Relaxed structures: Fm-3m Ag(110) on Pnma SrCaSi(001)

10 cells of Ag(110) on 3 of SrCaSi(001), with [001] along [100]; the film is strained by +2.1% and −1.2% in the plane and +0.1% along its normal. The learned potential PET-MAD placed the film on the substrate, for up to three pairs of terminations. DFT then relaxed up to 6 Å on each side of the interface, with the rest of the substrate held and the rest of the film rigid, and the same atoms of each slab alone.

The interface (Ag80Ca30Si30Sr30), relaxed in r2SCAN+rVV10:
170
Lattice="0 8.0662 0 -14.7329 0 0 0 0 48" pbc="T T F"
Sr -11.049 3.732 7.448
Sr -6.138 3.732 7.448
Sr -1.227 3.732 7.448
Si -13.506 1.974 8.261
Si -8.595 1.974 8.261
Si -3.684 1.974 8.261
Ca -13.512 7.08 8.275
Ca -8.601 7.08 8.275
Ca -3.69 7.08 8.275
Ca -11.05 1.132 9.725
Ca -6.139 1.132 9.725
Ca -1.228 1.132 9.725
Si -11.055 6.144 9.879
Si -6.144 6.144 9.879
Si -1.233 6.144 9.879
Sr -13.506 3.935 10.658
Sr -8.595 3.935 10.658
Sr -3.684 3.935 10.658
Sr -13.503 7.945 11.94
Sr -8.592 7.945 11.94
Sr -3.681 7.945 11.94
Si -11.05 2.153 12.613
Si -6.139 2.153 12.613
Si -1.228 2.153 12.613
Ca -11.05 5.225 12.904
Ca -6.139 5.225 12.904
Ca -1.228 5.225 12.904
Ca -13.505 2.841 14.253
Ca -8.594 2.841 14.253
Ca -3.683 2.841 14.253
Si -13.505 5.913 14.545
Si -8.594 5.913 14.545
Si -3.683 5.913 14.545
Sr -11.05 0.173 15.212
Sr -6.139 0.173 15.212
Sr -1.228 0.173 15.212
Sr -11.05 4.206 16.498
Sr -6.139 4.206 16.498
Sr -1.228 4.206 16.498
Si -13.505 1.88 17.166
Si -8.594 1.88 17.166
Si -3.683 1.88 17.166
Ca -13.505 6.874 17.457
Ca -8.594 6.874 17.457
Ca -3.683 6.874 17.457
Ca -11.05 1.192 18.806
Ca -6.139 1.192 18.806
Ca -1.228 1.192 18.806
Si -11.05 6.186 19.097
Si -6.139 6.186 19.097
Si -1.228 6.186 19.097
Sr -13.505 3.86 19.765
Sr -8.594 3.86 19.765
Sr -3.683 3.86 19.765
Sr -13.505 7.893 21.051
Sr -8.594 7.893 21.051
Sr -3.683 7.893 21.051
Si -11.05 2.153 21.718
Si -6.139 2.153 21.718
Si -1.228 2.153 21.718
Ca -11.05 5.225 22.01
Ca -6.139 5.225 22.01
Ca -1.228 5.225 22.01
Ca -13.505 2.841 23.358
Ca -8.594 2.841 23.358
Ca -3.683 2.841 23.358
Si -13.505 5.913 23.65
Si -8.594 5.913 23.65
Si -3.683 5.913 23.65
Sr -11.045 0.168 24.332
Sr -6.106 0.165 24.33
Sr -1.261 0.166 24.329
Sr -11.048 4.09 25.515
Sr -6.156 4.136 25.556
Sr -1.207 4.133 25.554
Si -13.492 1.884 26.262
Si -8.604 1.883 26.264
Si -3.68 1.867 26.267
Ca -13.51 6.949 26.498
Ca -8.586 6.951 26.515
Ca -3.679 6.979 26.695
Si -11.054 6.063 27.909
Ca -11.058 0.952 28.105
Ca -6.203 1.069 28.072
Ca -1.15 1.064 28.075
Si -6.218 6.083 28.096
Si -1.132 6.084 28.089
Sr -3.672 3.999 28.661
Sr -13.398 4.09 28.712
Sr -8.699 4.083 28.711
Ag -14.004 7.097 29.775
Ag -8.033 7.078 29.804
Ag -11 6.188 30.394
Ag -5.152 6.321 30.382
Ag -2.138 6.299 30.394
Ag -13.964 1.897 30.654
Ag -8.05 1.902 30.66
Ag -5.128 2.076 30.734
Ag -2.156 2.091 30.737
Ag -11.009 2.19 30.732
Ag -6.626 4.188 31.798
Ag -0.651 4.185 31.81
Ag -12.459 0.012 31.95
Ag -12.502 4.183 31.943
Ag -3.644 4.217 31.93
Ag -9.561 0.023 31.962
Ag -6.581 0.038 32.036
Ag -0.702 0.037 32.03
Ag -3.638 0.059 31.987
Ag -9.511 4.179 31.951
Ag -13.953 6.122 33.38
Ag -11.006 6.127 33.383
Ag -8.059 6.122 33.379
Ag -5.12 6.12 33.378
Ag -2.16 6.119 33.379
Ag -13.949 2.143 33.453
Ag -11.007 2.1 33.498
Ag -8.062 2.144 33.457
Ag -5.101 2.137 33.494
Ag -2.178 2.136 33.496
Ag -6.587 4.15 34.839
Ag -0.691 4.148 34.842
Ag -12.488 0.076 34.85
Ag -9.523 0.076 34.855
Ag -6.588 0.089 34.865
Ag -3.639 0.067 34.87
Ag -0.689 0.089 34.863
Ag -12.475 4.147 34.868
Ag -9.537 4.147 34.87
Ag -3.639 4.159 34.868
Ag -13.952 2.114 36.319
Ag -11.005 2.114 36.319
Ag -8.059 2.114 36.319
Ag -5.112 2.114 36.319
Ag -2.166 2.114 36.319
Ag -13.952 6.147 36.319
Ag -11.005 6.147 36.319
Ag -8.059 6.147 36.319
Ag -5.112 6.147 36.319
Ag -2.166 6.147 36.319
Ag -12.475 0.098 37.743
Ag -9.529 0.098 37.743
Ag -6.582 0.098 37.743
Ag -3.636 0.098 37.743
Ag -0.689 0.098 37.743
Ag -12.475 4.131 37.743
Ag -9.529 4.131 37.743
Ag -6.582 4.131 37.743
Ag -3.636 4.131 37.743
Ag -0.689 4.131 37.743
Ag -13.951 2.114 39.241
Ag -11.004 2.114 39.241
Ag -8.058 2.114 39.241
Ag -5.111 2.114 39.241
Ag -2.164 2.114 39.241
Ag -13.951 6.147 39.241
Ag -11.004 6.147 39.241
Ag -8.058 6.147 39.241
Ag -5.111 6.147 39.241
Ag -2.164 6.147 39.241
Ag -12.48 0.098 40.564
Ag -9.534 0.098 40.564
Ag -6.587 0.098 40.564
Ag -3.64 0.098 40.564
Ag -0.694 0.098 40.564
Ag -12.48 4.131 40.564
Ag -9.534 4.131 40.564
Ag -6.587 4.131 40.564
Ag -3.64 4.131 40.564
Ag -0.694 4.131 40.564

The strained slab of Fm-3m Ag(110) alone (Ag80), relaxed in r2SCAN+rVV10:
80
Lattice="0 8.0662 0 -14.7329 0 0 0 0 23.04" pbc="T T F"
Ag -8.056 2.116 6.55
Ag -11.002 6.154 6.55
Ag -13.951 2.124 6.55
Ag -11.009 2.119 6.551
Ag -5.114 2.12 6.55
Ag -2.167 2.123 6.551
Ag -13.951 6.149 6.55
Ag -2.167 6.149 6.551
Ag -8.058 6.156 6.55
Ag -5.114 6.153 6.55
Ag -12.478 0.101 7.873
Ag -9.531 0.105 7.874
Ag -6.581 0.103 7.877
Ag -3.636 0.102 7.872
Ag -0.69 0.103 7.868
Ag -12.475 4.138 7.876
Ag -9.528 4.133 7.869
Ag -6.585 4.136 7.874
Ag -3.639 4.137 7.875
Ag -0.692 4.137 7.876
Ag -13.948 2.117 9.374
Ag -11.002 2.12 9.375
Ag -8.056 2.119 9.375
Ag -5.107 2.12 9.377
Ag -2.162 2.118 9.375
Ag -13.952 6.155 9.375
Ag -11.002 6.151 9.375
Ag -8.058 6.152 9.376
Ag -5.109 6.152 9.376
Ag -2.161 6.154 9.376
Ag -12.476 0.102 10.795
Ag -9.531 0.102 10.795
Ag -6.584 0.103 10.796
Ag -3.638 0.101 10.795
Ag -0.691 0.104 10.795
Ag -12.478 4.136 10.796
Ag -9.529 4.136 10.795
Ag -6.583 4.135 10.795
Ag -3.635 4.136 10.795
Ag -0.69 4.134 10.795
Ag -13.951 2.119 12.246
Ag -11.005 2.119 12.246
Ag -8.058 2.119 12.246
Ag -5.112 2.119 12.246
Ag -2.165 2.119 12.246
Ag -13.951 6.152 12.246
Ag -11.005 6.152 12.246
Ag -8.058 6.152 12.246
Ag -5.112 6.152 12.246
Ag -2.165 6.152 12.246
Ag -12.475 0.102 13.669
Ag -9.528 0.102 13.669
Ag -6.582 0.102 13.669
Ag -3.635 0.102 13.669
Ag -0.689 0.102 13.669
Ag -12.475 4.135 13.669
Ag -9.528 4.135 13.669
Ag -6.582 4.135 13.669
Ag -3.635 4.135 13.669
Ag -0.689 4.135 13.669
Ag -13.95 2.118 15.168
Ag -11.004 2.118 15.168
Ag -8.057 2.118 15.168
Ag -5.111 2.118 15.168
Ag -2.164 2.118 15.168
Ag -13.95 6.151 15.168
Ag -11.004 6.151 15.168
Ag -8.057 6.151 15.168
Ag -5.111 6.151 15.168
Ag -2.164 6.151 15.168
Ag -12.48 0.102 16.49
Ag -9.533 0.102 16.49
Ag -6.587 0.102 16.49
Ag -3.64 0.102 16.49
Ag -0.693 0.102 16.49
Ag -12.48 4.135 16.49
Ag -9.533 4.135 16.49
Ag -6.587 4.135 16.49
Ag -3.64 4.135 16.49
Ag -0.693 4.135 16.49
